Relaxed structures: BiF3

Films of BiF3 were cut with (001), (100) or (110) faces. Each has the bulk's composition, and bare surfaces. The in-plane lattice was held at the bulk's, and all atoms relaxed.

BiF3 (Cmcm), relaxed in r2SCAN:
{"group": "Cmcm", "cell": {"a": 3.818, "b": 7.867, "c": 7.248}, "sites": [["Bi", "4c", 0, 0.2505, 0.75], ["F", "4c", 0, 0.468, 0.25], ["F", "8f", 0, 0.1642, 0.0732]]}

BiF3 (Cmcm), relaxed in PBEsol:
{"group": "Cmcm", "cell": {"a": 3.792, "b": 7.88, "c": 7.24}, "sites": [["Bi", "4c", 0, 0.2508, 0.75], ["F", "4c", 0, 0.4652, 0.25], ["F", "8f", 0, 0.1631, 0.0723]]}

BiF3 (Cmcm), relaxed in HSE06:
{"group": "Cmcm", "cell": {"a": 3.827, "b": 8.027, "c": 7.302}, "sites": [["Bi", "4c", 0, 0.2588, 0.75], ["F", "4c", 0, 0.472, 0.25], ["F", "8f", 0, 0.1689, 0.0741]]}

The (001) surface of BiF3 (Cmcm), 10.9 Å film, relaxed in r2SCAN:
12
Lattice="4.3719 -0.0141 0 -1.6552 3.4395 0 0 0 22.8134" pbc="T T F"
F 1.408 0.278 6.552
Bi 1.045 2.221 7.8
F 3.496 1.282 7.913
F 1.306 0.228 9.097
F 1.672 2.522 10.107
Bi 1.904 0.516 11.407
F -0.468 1.493 11.407
F 1.672 2.522 12.706
F 1.306 0.228 13.716
F 3.496 1.282 14.901
Bi 1.045 2.221 15.014
F 1.408 0.278 16.262

The (001) surface of BiF3 (Cmcm), 10.9 Å film, relaxed in PBEsol:
12
Lattice="4.3724 0 0 -1.6444 3.417 0 0 0 22.8134" pbc="T T F"
F 1.426 0.289 6.535
Bi 1.051 2.213 7.797
F 3.486 1.28 7.875
F 1.296 0.226 9.1
F 1.685 2.517 10.105
Bi 1.903 0.518 11.407
F -0.449 1.491 11.407
F 1.685 2.517 12.708
F 1.296 0.226 13.713
F 3.486 1.28 14.939
Bi 1.051 2.213 15.017
F 1.426 0.289 16.279

The (001) surface of BiF3 (Cmcm), 10.9 Å film, relaxed in HSE06:
12
Lattice="4.4459 0.0159 0 -1.6596 3.4486 0 0 0 22.8134" pbc="T T F"
F 1.469 0.305 6.522
Bi 1.03 2.218 7.775
F 3.582 1.323 7.853
F 1.354 0.25 9.075
F 1.682 2.532 10.109
Bi 1.99 0.556 11.407
F -0.501 1.481 11.407
F 1.682 2.532 12.704
F 1.354 0.25 13.739
F 3.582 1.323 14.96
Bi 1.03 2.218 15.038
F 1.469 0.305 16.292

The (100) surface of BiF3 (Cmcm), 9.5 Å film, relaxed in r2SCAN:
40
Lattice="7.2507 0 0 0 7.8668 0 0 0 20.5842" pbc="T T F"
F 1.813 0.164 6.513
F 0.445 2.612 6.546
F 3.18 2.612 6.546
F 4.071 5.255 6.546
F 6.805 5.255 6.546
F 5.438 7.703 6.513
Bi 5.438 2.007 6.678
Bi 1.813 5.859 6.678
Bi 1.813 1.928 8.191
Bi 5.438 5.939 8.191
F 5.438 3.614 8.283
F 1.813 4.253 8.283
F 4.209 1.26 8.352
F 6.667 1.26 8.352
F 0.584 6.607 8.352
F 3.042 6.607 8.352
F 1.813 0.172 10.292
Bi 5.438 1.988 10.292
F 0.498 2.592 10.292
F 3.127 2.592 10.292
F 4.124 5.275 10.292
F 6.752 5.275 10.292
Bi 1.813 5.879 10.292
F 5.438 7.695 10.292
F 4.209 1.26 12.232
F 6.667 1.26 12.232
F 0.584 6.607 12.232
F 3.042 6.607 12.232
F 5.438 3.614 12.301
F 1.813 4.253 12.301
Bi 1.813 1.928 12.394
Bi 5.438 5.939 12.394
Bi 5.438 2.007 13.906
Bi 1.813 5.859 13.906
F 0.445 2.612 14.038
F 3.18 2.612 14.038
F 4.071 5.255 14.038
F 6.805 5.255 14.038
F 1.813 0.164 14.072
F 5.438 7.703 14.072

The (100) surface of BiF3 (Cmcm), 9.5 Å film, relaxed in PBEsol:
40
Lattice="7.2399 0 0 0 7.8797 0 0 0 20.5842" pbc="T T F"
F 1.81 0.168 6.531
F 0.433 2.606 6.548
F 3.187 2.606 6.548
F 4.053 5.274 6.548
F 6.807 5.274 6.548
F 5.43 7.712 6.531
Bi 5.43 2.002 6.7
Bi 1.81 5.877 6.7
Bi 1.81 1.933 8.211
Bi 5.43 5.947 8.211
F 5.43 3.614 8.308
F 1.81 4.266 8.308
F 4.192 1.251 8.378
F 6.667 1.251 8.378
F 0.572 6.628 8.378
F 3.047 6.628 8.378
F 1.81 0.201 10.292
Bi 5.43 1.98 10.292
F 0.503 2.597 10.292
F 3.117 2.597 10.292
F 4.123 5.282 10.292
F 6.737 5.282 10.292
Bi 1.81 5.9 10.292
F 5.43 7.679 10.292
F 4.192 1.251 12.206
F 6.667 1.251 12.206
F 0.572 6.628 12.206
F 3.047 6.628 12.206
F 5.43 3.614 12.276
F 1.81 4.266 12.276
Bi 1.81 1.933 12.373
Bi 5.43 5.947 12.373
Bi 5.43 2.002 13.884
Bi 1.81 5.877 13.884
F 0.433 2.606 14.036
F 3.187 2.606 14.036
F 4.053 5.274 14.036
F 6.807 5.274 14.036
F 1.81 0.168 14.053
F 5.43 7.712 14.053

The (100) surface of BiF3 (Cmcm), 9.5 Å film, relaxed in HSE06:
40
Lattice="7.3013 0 0 0 8.0261 0 0 0 20.5842" pbc="T T F"
F 1.825 0.173 6.544
F 0.437 2.626 6.512
F 3.214 2.626 6.512
F 4.087 5.4 6.512
F 6.864 5.4 6.512
F 5.476 7.853 6.544
Bi 5.476 1.985 6.679
Bi 1.825 6.041 6.679
Bi 1.825 2.048 8.148
Bi 5.476 5.978 8.148
F 5.476 3.695 8.208
F 1.825 4.331 8.208
F 4.242 1.324 8.347
F 6.71 1.324 8.347
F 0.591 6.702 8.347
F 3.059 6.702 8.347
F 1.825 0.124 10.292
Bi 5.476 1.987 10.292
F 0.493 2.616 10.292
F 3.158 2.616 10.292
F 4.144 5.41 10.292
F 6.808 5.41 10.292
Bi 1.825 6.039 10.292
F 5.476 7.902 10.292
F 4.242 1.324 12.237
F 6.71 1.324 12.237
F 0.591 6.702 12.237
F 3.059 6.702 12.237
Bi 1.825 2.048 12.436
F 5.476 3.695 12.376
F 1.825 4.331 12.376
Bi 5.476 5.978 12.436
Bi 5.476 1.985 13.905
Bi 1.825 6.041 13.905
F 1.825 0.173 14.04
F 5.476 7.853 14.04
F 0.437 2.626 14.072
F 3.214 2.626 14.072
F 4.087 5.4 14.072
F 6.864 5.4 14.072

The (110) surface of BiF3 (Cmcm), 13.7 Å film, relaxed in r2SCAN:
32
Lattice="7.2507 0 0 0 4.3719 0 0 0 25.5534" pbc="T T F"
F 3.982 0.594 6.225
F 6.894 0.594 6.225
Bi 1.813 1.336 6.794
F 5.438 2.805 7.299
F 1.813 3.607 7.381
Bi 5.438 0.593 7.857
F 0.542 1.369 8.506
F 3.083 1.369 8.506
F 4.122 3.645 9.831
F 6.754 3.645 9.831
Bi 1.813 4.224 10.354
F 5.438 1.434 10.915
F 1.813 1.993 11.055
Bi 5.438 3.559 11.612
F 0.519 4.154 12.13
F 3.107 4.154 12.13
F 4.144 2.074 13.423
F 6.732 2.074 13.423
Bi 1.813 2.669 13.941
F 5.438 4.235 14.499
F 1.813 0.422 14.638
Bi 5.438 2.005 15.2
F 0.497 2.583 15.723
F 3.128 2.583 15.723
F 4.167 0.487 17.048
F 6.709 0.487 17.048
Bi 1.813 1.263 17.697
F 5.438 2.621 18.172
F 1.813 3.423 18.254
Bi 5.438 0.521 18.759
F 0.357 1.263 19.328
F 3.268 1.263 19.328

The (110) surface of BiF3 (Cmcm), 13.7 Å film, relaxed in PBEsol:
32
Lattice="7.2399 0 0 0 4.3724 0 0 0 25.5534" pbc="T T F"
F 3.968 0.545 6.232
F 6.892 0.545 6.232
Bi 1.81 1.252 6.805
F 5.43 2.749 7.333
F 1.81 3.512 7.379
Bi 5.43 0.524 7.886
F 0.539 1.285 8.536
F 3.08 1.285 8.536
F 4.112 3.618 9.832
F 6.748 3.618 9.832
Bi 1.81 4.217 10.351
F 5.43 1.404 10.93
F 1.81 1.975 11.066
Bi 5.43 3.523 11.635
F 0.512 4.137 12.144
F 3.108 4.137 12.144
F 4.132 2.092 13.41
F 6.728 2.092 13.41
Bi 1.81 2.706 13.919
F 5.43 4.254 14.487
F 1.81 0.453 14.624
Bi 5.43 2.012 15.202
F 0.492 2.611 15.721
F 3.128 2.611 15.721
F 4.159 0.572 17.017
F 6.7 0.572 17.017
Bi 1.81 1.332 17.667
F 5.43 2.717 18.174
F 1.81 3.48 18.221
Bi 5.43 0.605 18.748
F 0.348 1.311 19.321
F 3.272 1.311 19.321
